Relaxed structures: amorphous Sb58Te27Se15

A learned potential made each cell by melting and quenching, and DFT then relaxed it at 0 K.

A cell of the glass, with its volume free (58 Sb, 15 Se and 27 Te atoms), relaxed in r2SCAN+rVV10:
100
Lattice="15.0701 0 0 0 15.0701 0 0 0 15.0701" pbc="T T T"
Sb 11.181 7.486 0.162
Sb 9.573 10.562 0.173
Te 11.714 4.726 0.457
Sb 7.502 12.599 0.521
Sb 5.173 3.602 0.723
Sb 5.288 8.554 0.692
Sb 3.966 11.857 0.918
Sb 14.397 4.708 1.485
Sb 7.807 4.272 1.647
Sb 2.586 9.473 1.592
Se 14.401 13.352 1.604
Se 14.602 7.265 1.952
Sb 14.605 10.911 2.122
Se 1.772 2.263 2.201
Sb 11.235 13.259 2.337
Sb 8.271 1.545 2.526
Sb 2.409 14.729 2.566
Te 11.144 1.864 2.921
Te 5.185 0.053 2.965
Sb 9.033 9.894 3.017
Se 8.711 12.959 3.032
Sb 2.806 6.057 3.299
Sb 4.022 3.36 3.372
Sb 11.845 10.646 3.405
Te 9.441 7.114 3.469
Sb 5.533 9.46 3.995
Te 5.424 6.638 4.206
Se 2.993 9.86 4.191
Te 7.218 3.663 4.387
Sb 12.204 7.297 4.371
Se 13.057 4.826 4.583
Sb 10.476 3.983 4.733
Sb 14.331 14.777 4.679
Sb 5.267 13.059 5.023
Sb 11.494 14.305 4.998
Te 0.087 8.366 5.572
Te 14.939 12.154 5.574
Sb 1.137 5.74 5.759
Sb 12.211 11.548 6.143
Te 8.948 10.379 6.522
Sb 7.597 14.113 6.452
Se 6.524 1.373 6.593
Sb 6.078 10.271 6.721
Te 3.218 13.946 6.718
Se 10.418 2.762 6.984
Te 8.085 6.077 7.005
Sb 11.477 7.151 7.233
Te 14.427 0.906 7.27
Te 2.904 2.9 7.322
Te 3.208 7.088 7.31
Sb 13.816 8.588 8.065
Sb 11.877 0.261 8.348
Sb 4.647 0.779 8.328
Sb 4.534 4.834 8.502
Sb 9.058 8.377 8.54
Sb 11.496 4.573 8.731
Sb 6.057 8.135 8.66
Te 6.834 13.261 9.028
Sb 4.273 11.733 9.096
Sb 0.033 6.296 9.24
Se 12.197 12.784 9.231
Te 1.352 10.418 9.261
Sb 7.179 2.998 9.674
Sb 8.834 5.383 9.675
Sb 15.051 13.802 9.938
Sb 2.348 7.865 10.205
Te 8.883 0.85 10.466
Se 5.308 9.777 10.548
Se 14.706 2.822 10.573
Te 2.221 0.35 10.773
Sb 13.217 0.74 10.903
Te 3.173 4.736 11.02
Sb 10.09 12.512 11.02
Te 12.969 6.388 11.099
Te 11.385 9.927 11.158
Sb 3.384 12.976 11.592
Sb 14.913 10.233 11.752
Sb 10.708 2.409 12.003
Sb 5.73 14.517 12.14
Sb 5.439 5.98 12.252
Se 0.001 12.693 12.359
Sb 6.383 3.272 12.46
Sb 10.238 7.583 12.475
Te 7.161 12.111 12.644
Sb 13.625 3.806 12.784
Se 11.458 13.227 13.139
Te 1.959 8.784 13.152
Te 8.875 4.176 13.424
Sb 4.439 10.377 13.568
Te 7.969 8.78 13.737
Sb 0.884 5.014 14.075
Sb 11.008 0.457 14.198
Te 14.276 1.386 14.524
Sb 1.841 2.312 14.513
Se 4.802 14.999 14.54
Sb 13.927 7.833 14.56
Te 8.26 0.27 14.782
Sb 4.065 6.104 14.804
Se 13.668 10.413 14.777
Sb 2.387 13.958 14.833

A cell of the glass, with its volume free (58 Sb, 15 Se and 27 Te atoms), relaxed in r2SCAN+rVV10:
100
Lattice="14.8801 0 0 0 14.8801 0 0 0 14.8801" pbc="T T T"
Te 12.713 13.001 0.425
Sb 7.364 2.094 0.699
Sb 11.612 4.221 0.728
Sb 9.852 10.501 0.696
Se 3.875 2.745 0.892
Se 11.839 8.844 0.95
Sb 14.215 2.116 1.057
Te 1.835 6.083 1.127
Te 1.167 14.786 1.112
Sb 10.121 1.363 1.154
Se 9.655 5.849 1.287
Te 0.59 9.909 1.256
Te 4.864 9.645 1.65
Sb 2.799 11.629 1.882
Se 5.946 5.806 2.058
Se 5.124 14.035 2.06
Sb 8.768 14.117 2.639
Sb 13.273 11.351 2.74
Sb 3.33 0.982 2.79
Sb 3.824 4.532 2.885
Sb 7.483 3.889 3.032
Sb 10.887 7.442 2.99
Se 8.633 8.654 3.318
Sb 2.169 8.245 3.501
Se 12.832 0.329 3.643
Sb 10.61 12.325 3.892
Sb 14.79 13.504 4.054
Sb 11.24 3.14 4.212
Te 1 2.917 4.525
Te 6.44 11.454 4.499
Te 9.056 1.236 4.742
Te 5.484 2.738 4.687
Se 0.093 7.166 4.69
Te 2.317 10.812 4.783
Se 3.972 6.854 5.033
Sb 9 10.226 5.407
Sb 13.956 9.731 5.642
Te 3.187 13.994 5.56
Sb 13.443 2.009 5.823
Te 9.776 5.021 5.799
Sb 11.248 14.117 6.044
Te 11.41 8.549 6.272
Sb 5.991 13.857 6.447
Sb 1.955 6.023 6.501
Sb 5.309 9.649 6.453
Sb 2.787 1.727 6.641
Te 13.709 12.618 6.725
Se 7.508 8.505 7.17
Sb 8.213 3.174 7.378
Sb 6.372 5.493 7.621
Te 14.082 4.348 7.695
Te 8.982 13.04 7.652
Se 3.978 4.533 8.212
Sb 14.038 8.344 8.21
Te 2.048 8.316 8.283
Te 0.777 0.632 8.367
Te 5.492 11.852 8.382
Te 5.381 1.062 8.589
Sb 11.57 5.655 8.592
Sb 10.312 10.105 8.872
Sb 12.275 1.791 9.211
Sb 13.072 10.731 9.607
Sb 2.517 12.674 9.581
Sb 9.935 3.458 9.72
Sb 8.861 14.819 9.884
Sb 1.034 2.961 9.995
Te 9.67 7.592 10.114
Sb 7.178 5.518 10.399
Sb 2.784 5.658 10.407
Te 11.574 14.154 10.383
Se 13.196 6.06 10.724
Te 5.092 7.477 10.799
Sb 4.321 14.609 10.856
Sb 1.21 9.715 11.228
Te 0.187 13.408 11.17
Se 8.974 10.739 11.281
Sb 7.317 12.751 11.3
Sb 3.801 10.855 11.54
Sb 13.469 3.032 11.613
Sb 6.17 3.079 11.651
Te 2.429 1.414 12.101
Sb 12.716 9.804 12.321
Sb 11.413 6.961 12.401
Se 1.218 7.319 12.355
Sb 3.818 4.257 12.832
Sb 10.446 3.85 12.934
Sb 10.871 11.836 13.192
Sb 10.501 0.903 13.255
Sb 0.096 11.475 13.319
Sb 13.39 0.699 13.447
Sb 5.274 6.766 13.595
Sb 7.709 4.304 13.777
Te 3.211 12.57 13.769
Sb 0.445 4.269 14.119
Sb 6.093 10.475 14.077
Sb 7.697 13.01 14.22
Sb 2.842 8.166 14.296
Te 8.151 8.568 14.41
Sb 5.42 14.767 14.458
Se 13.35 5.996 14.586

A cell of the glass, with its volume free (58 Sb, 15 Se and 27 Te atoms), relaxed in r2SCAN+rVV10:
100
Lattice="14.8631 0 0 0 14.8631 0 0 0 14.8631" pbc="T T T"
Te 5.185 8.882 0.177
Sb 0.94 8.753 0.623
Te 12.813 14.306 0.619
Sb 2.771 3.807 0.755
Sb 5.334 14.856 0.89
Sb 9.649 0.773 1.161
Se 0.121 3.151 1.165
Sb 0.513 13.153 1.236
Se 7.736 12.358 1.265
Sb 7.161 2.223 1.392
Se 3.385 12.073 1.409
Se 8.451 8.604 1.622
Sb 12.085 10.533 1.634
Se 10.212 4.593 1.727
Se 13.765 6.726 1.831
Sb 11.283 7.682 1.809
Sb 3.008 7.376 2.059
Sb 5.335 10.798 2.719
Sb 14.669 10.751 2.85
Sb 11.521 2.654 3.049
Se 4.285 3.677 3.034
Sb 8.06 4.858 3.386
Te 1.117 0.11 3.452
Sb 10.425 11.629 3.738
Te 7.397 0.88 3.912
Sb 1.035 3.667 4.019
Sb 8.229 9.706 4
Sb 3.503 9.163 4.221
Te 1.386 6.532 4.343
Se 5.502 7.555 4.683
Te 5.079 12.933 4.685
Te 13.21 4.281 4.803
Sb 9.554 6.94 4.864
Sb 2.2 12.773 4.929
Te 12.204 14.755 4.878
Sb 4.572 1.983 5.041
Sb 9.293 2.822 4.975
Te 12.81 8.316 5.231
Sb 14.102 12.08 5.719
Sb 3.907 5.744 5.893
Te 6.292 3.951 6.231
Sb 11.646 10.672 6.198
Sb 14.165 1.3 6.466
Te 2.312 3.208 6.636
Sb 10.848 5.064 6.749
Sb 10.011 14.627 6.671
Te 0.962 10.042 7.062
Sb 5.089 10.343 7.051
Se 2.315 14.097 7.159
Sb 7.65 11.691 7.325
Sb 7.934 6.882 7.383
Sb 6.022 14.053 7.689
Te 0.051 5.86 7.821
Sb 12.363 7.29 7.974
Se 9.617 8.8 7.992
Sb 14.618 13.868 8.16
Se 12.81 2.575 8.311
Sb 3.089 7.319 8.296
Se 5.54 8.319 8.763
Te 11.441 13.483 8.914
Sb 10.608 1.348 9.01
Sb 9.109 4.679 9.034
Sb 4.099 12.239 9.067
Sb 1.177 11.25 9.572
Te 5.732 2.68 9.657
Te 7.416 0.297 9.866
Sb 0.95 1.3 10.001
Sb 3.973 5.132 9.994
Sb 8.299 11.9 10.147
Te 12.663 10.222 10.196
Sb 14.267 4.901 10.367
Te 11.178 5.714 10.563
Sb 9.864 9.476 10.681
Sb 5.753 10.821 11.016
Te 2.25 9.006 11.052
Te 2.801 14.373 11.204
Sb 1.903 3.91 11.598
Te 7.5 7.217 11.703
Sb 14.772 7.526 11.715
Sb 4.22 1.921 12.072
Se 10.612 0.444 12.291
Sb 4.729 6.736 12.297
Te 14.358 1.449 12.377
Sb 12.904 13.786 12.687
Te 8.632 3.403 12.809
Sb 6.401 0.048 13.044
Sb 13.219 9.944 13.046
Se 5.333 12.519 12.97
Te 10.623 11.401 13.222
Se 0.176 11.796 13.161
Sb 1.533 6.327 13.742
Te 5.298 4.51 13.914
Te 10.956 7.314 13.854
Sb 10.952 2.409 14.022
Sb 8.921 13.743 13.982
Sb 8.387 5.929 14.09
Sb 2.954 10.465 14.155
Sb 7.755 10.33 14.556
Sb 13.875 5.096 14.703
Te 2.867 1.098 14.805

A cell of the glass, with its volume free (58 Sb, 15 Se and 27 Te atoms), relaxed in r2SCAN+rVV10:
100
Lattice="14.9471 0 0 0 14.9471 0 0 0 14.9471" pbc="T T T"
Sb 0.834 0.924 0.283
Sb 10.268 8.492 0.476
Te 9.961 11.854 0.939
Sb 5.672 5.022 1.116
Sb 6.161 0.689 1.399
Te 3.982 2.704 1.539
Se 13.967 11.819 1.537
Sb 7.315 12.64 1.479
Te 12.303 0.34 1.717
Sb 12.77 5.555 1.809
Sb 3.357 10.142 1.773
Sb 10.119 2.235 1.922
Se 3.107 12.755 2.062
Sb 14.93 3.683 2.216
Te 7.55 8.098 2.19
Sb 14.699 7.937 2.401
Te 3.599 6.466 2.515
Sb 12.454 9.664 3.067
Te 7.177 3.823 3.188
Sb 11.296 13.036 3.177
Sb 6.399 10.504 3.284
Sb 9.602 6.26 3.546
Te 1.782 9.448 4.031
Te 1.811 0.76 4.144
Sb 13.599 1.969 4.144
Te 9.073 14.664 4.082
Sb 11.213 3.657 4.195
Sb 1.624 12.768 4.213
Sb 1.394 4.8 4.52
Sb 5.484 6.243 4.703
Sb 5.648 13.719 4.656
Sb 13.836 6.435 4.792
Se 11.233 7.927 4.776
Sb 8.788 10.689 4.878
Sb 13.818 10.622 5.489
Sb 5.356 1.525 5.649
Te 4.96 8.806 5.888
Sb 8.261 6.104 6.114
Sb 10.392 1.759 6.248
Te 3.615 12.626 6.24
Sb 7.965 13.128 6.259
Te 14.751 3.39 6.553
Te 3.962 4.79 6.649
Se 14.242 8.308 6.646
Te 13.869 14.318 6.652
Sb 7.756 2.672 6.845
Sb 1.254 0.938 6.927
Sb 7.639 8.856 6.855
Se 11.72 11.526 6.894
Sb 10.712 5.952 7.795
Te 2.139 9.839 8.028
Sb 10.613 9.482 8.17
Se 11.036 3.419 8.254
Te 4.847 0.763 8.364
Sb 6.018 5.308 8.618
Sb 1.898 6.52 8.825
Sb 7.63 0.692 8.932
Sb 4.769 10.138 9.107
Sb 13.83 6.521 9.29
Sb 13.807 13.563 9.396
Se 1.726 13.109 9.458
Te 8.6 10.981 9.559
Se 9.285 6.71 9.847
Te 10.87 14.42 9.814
Se 2.075 4.114 9.856
Sb 4.672 7.442 10.085
Se 14.507 0.955 10.326
Te 12.405 9.57 10.287
Sb 4.578 3.49 10.417
Sb 0.998 10.656 10.504
Te 8.186 2.802 10.872
Se 0.641 7.583 10.932
Sb 1.907 0.134 11.176
Te 12.735 4.822 11.354
Sb 10.229 12.077 11.583
Sb 10.652 1.589 11.728
Sb 3.607 10.817 11.738
Sb 10.991 7.561 11.858
Sb 7.779 13.596 12.038
Sb 6.693 6.911 12.154
Sb 0.066 3.503 12.316
Se 5.457 0.872 12.48
Se 5.183 4.805 12.635
Se 13.951 12.903 12.646
Sb 3.05 8.201 12.862
Te 9.034 9.47 12.994
Sb 1.416 13.498 13.57
Sb 6.265 11.891 13.848
Sb 9.33 0.146 13.901
Sb 7.24 2.154 13.931
Sb 2.775 2.731 13.903
Se 13.69 1.913 14.004
Te 13.051 8.43 14.113
Te 1.318 5.17 14.236
Te 9.399 5.882 14.343
Sb 12.71 11.34 14.304
Te 5.446 8.203 14.361
Sb 4.544 14.251 14.366
Te 1.426 9.767 14.676
Sb 11.473 3.94 14.791

A cell of the glass, with its volume free (58 Sb, 15 Se and 27 Te atoms), relaxed in r2SCAN+rVV10:
100
Lattice="14.8956 0 0 0 14.8956 0 0 0 14.8956" pbc="T T T"
Sb 4.416 1.033 0.165
Sb 11.15 2.487 0.191
Se 14.734 2.776 0.587
Sb 0.748 6.35 0.709
Te 11.767 14.637 0.652
Sb 13.799 11.752 0.852
Sb 4.272 8.383 1.059
Sb 1.543 10.404 1.085
Sb 4.996 13.164 1.122
Sb 12.768 6.605 1.268
Te 8.71 3.133 1.423
Sb 10.255 10.255 1.642
Sb 5.748 5.979 1.868
Sb 12.935 3.811 2.247
Te 0.721 14.016 2.213
Sb 8.952 0.012 2.556
Sb 5.21 2.297 2.632
Sb 5.881 10.187 2.688
Sb 9.919 7.627 2.983
Sb 13.172 0.36 3.144
Se 1.791 4.024 3.07
Sb 1.755 7.794 3.226
Te 7.224 7.963 3.804
Te 13.21 10.772 3.802
Sb 6.329 14.843 3.801
Sb 10.083 4.073 3.917
Sb 2.781 1.707 4.123
Sb 3.668 5.792 4.143
Sb 1.039 11.905 4.194
Sb 9.372 12.432 4.153
Te 14.3 7.074 4.568
Te 10.348 1.322 4.701
Sb 14.614 4.228 4.81
Sb 3.711 9.796 4.822
Sb 12.094 13.115 4.892
Te 7.583 4.582 5.217
Te 3.506 13.626 5.174
Se 10.885 7.8 5.424
Te 14.688 1.113 5.914
Sb 5.598 11.784 6.025
Sb 7.431 1.085 6.226
Sb 4.169 3.312 6.179
Te 11.9 4.496 6.416
Te 4.308 7.564 6.409
Sb 10.16 9.952 6.81
Te 8.437 13.325 6.756
Sb 0.964 13.072 6.86
Sb 7.386 8.989 7
Se 1.567 10.464 7.03
Sb 8.413 6.209 7.42
Sb 12.509 1.934 7.549
Se 2.162 4.159 7.589
Te 4.997 0.982 7.793
Sb 13.93 9.728 7.91
Se 13.256 12.25 7.892
Te 14.033 6.152 8.545
Sb 1.662 1.861 8.829
Sb 9.285 2.678 8.756
Te 6.086 5.384 8.805
Te 5.014 12.2 8.762
Se 11.26 9.322 9.088
Sb 3.945 9.517 9.167
Sb 11.231 6.364 9.528
Se 9.803 0.243 9.608
Sb 6.785 9.605 9.74
Sb 14.064 3.053 9.781
Sb 6.601 2.825 10
Te 1.518 13.409 10.095
Se 10.823 3.806 10.562
Te 14.861 9.686 10.694
Te 3.018 6.794 10.766
Sb 8.766 11.803 10.77
Sb 13.607 12.779 10.753
Te 8.238 7.444 10.992
Sb 0.111 6.884 11.128
Se 2.718 2.525 11.172
Sb 13.36 0.714 11.422
Se 6.24 0.131 11.588
Se 12.114 7.247 11.887
Sb 2.983 9.419 11.939
Sb 10.516 0.768 12.063
Sb 2.64 0.119 12.215
Sb 6.394 12.48 12.249
Sb 9.59 9.528 12.39
Te 7.795 3.648 12.533
Te 10.747 12.879 12.587
Sb 5.913 6.068 12.906
Se 14.789 12.413 13.234
Sb 14.876 4.424 13.435
Se 5.164 8.788 13.485
Sb 12.057 5.231 13.634
Sb 0.077 0.128 13.751
Sb 7.094 1.171 13.85
Se 0.893 8.533 14.173
Te 3.024 12.174 14.208
Te 3.955 4.859 14.692
Te 12.261 9.504 14.706
Te 8.02 6.597 14.793
Sb 7.933 9.784 14.838
Sb 7.606 12.817 14.806

A cell of the glass, with its volume free (58 Sb, 15 Se and 27 Te atoms), relaxed in r2SCAN+rVV10:
100
Lattice="14.8924 0 0 0 14.8924 0 0 0 14.8924" pbc="T T T"
Sb 6.621 0.121 0.242
Sb 13.946 1.773 0.209
Sb 6.402 7.399 0.368
Te 11.039 8.556 0.363
Se 9.808 2.109 0.476
Sb 13.797 8.102 0.745
Sb 5.205 11.066 0.737
Sb 8.751 13.061 0.652
Sb 0.438 13.184 0.69
Se 0.779 3.416 1.419
Se 4.731 13.648 1.428
Sb 2.655 1.618 1.645
Se 12.157 5.011 1.595
Sb 11.134 0.088 1.698
Se 1.825 11.19 1.703
Sb 4.583 5.587 1.775
Sb 9.564 4.9 2.048
Te 12.32 12.152 2.364
Sb 7.326 1.812 2.485
Te 7.606 8.731 2.578
Te 3.606 8.041 2.915
Te 0.815 14.649 3.069
Sb 10.016 7.487 3.336
Se 13.875 8.968 3.306
Sb 7.947 12.33 3.302
Sb 0.672 6.681 3.75
Te 12.805 1.464 3.786
Sb 9.128 0.005 3.886
Se 6.152 5.195 3.913
Sb 0.443 11.232 3.924
Te 5.134 1.31 4.303
Sb 10.461 11.366 4.307
Te 2.42 4.359 4.759
Te 10.691 2.858 4.965
Se 13.424 5.577 5.063
Sb 5.319 7.349 5.073
Sb 2.789 10.333 5.348
Sb 14.849 3.323 5.823
Sb 11.841 13.899 5.832
Te 9.368 6.198 5.851
Sb 5.181 13.229 6.145
Te 1.817 0.791 6.225
Sb 1.287 8.071 6.234
Sb 6.829 2.237 6.371
Sb 11.832 8.531 6.351
Sb 8.133 8.675 6.666
Sb 14.871 13.575 6.796
Sb 3.299 6.124 6.863
Se 13.49 10.585 6.902
Te 7.466 14.438 7.232
Sb 10.626 1.192 7.382
Te 5.796 10.729 7.41
Sb 13.586 6.639 7.63
Se 4.834 3.148 7.792
Sb 11.418 11.859 7.887
Se 13.069 1.819 8.016
Sb 1.762 11.443 8.134
Sb 11.444 4.925 8.548
Sb 0.763 4.168 8.609
Sb 10.199 9.229 8.625
Sb 3.63 13.553 8.629
Te 6.613 7.35 8.69
Sb 1.956 1.42 9.01
Te 2.893 8.777 9.024
Te 8.333 2.97 9.321
Sb 7.405 11.586 9.585
Sb 14.566 14.495 9.566
Se 13.876 8.545 9.946
Sb 5.841 4.121 10.122
Te 10.065 14.254 10.057
Sb 13.302 3.467 10.225
Te 10.234 6.626 10.452
Sb 12.208 12.54 10.649
Sb 2.646 5.5 10.846
Te 6.445 0.311 11.019
Sb 7.247 8.986 10.968
Te 1.179 12.493 10.979
Sb 5.067 12.716 10.985
Sb 1.228 8.062 11.264
Sb 4.292 2.006 11.485
Sb 4.38 9.545 11.608
Sb 9.93 3.163 11.687
Se 10.582 10.625 11.773
Sb 12.218 8.18 12.03
Te 0.631 1.505 12.739
Te 13.831 5.64 12.676
Sb 4.5 6.795 12.713
Sb 9.672 0.464 12.843
Te 7.586 3.865 13.116
Te 12.287 14.399 13.317
Sb 1.814 4.478 13.512
Te 7.307 11.324 13.748
Te 14.169 10.273 13.77
Se 3.395 10.593 13.9
Te 4.41 3.155 14.176
Sb 12.042 3.801 14.193
Sb 2.537 14.756 14.204
Sb 11.498 11.354 14.338
Sb 8.827 6.115 14.355
Se 2.623 6.913 14.518
